Relaxed crystal structures

CsCrN2 (Fd-3m), relaxed in r2SCAN:
{"group": "Fd-3m", "origin": 2, "cell": {"a": 8.194}, "sites": [["Cs", "8a", 0.125, 0.125, 0.125], ["Cr", "8b", 0.375, 0.375, 0.375], ["N", "16d", 0.5, 0.5, 0.5]]}
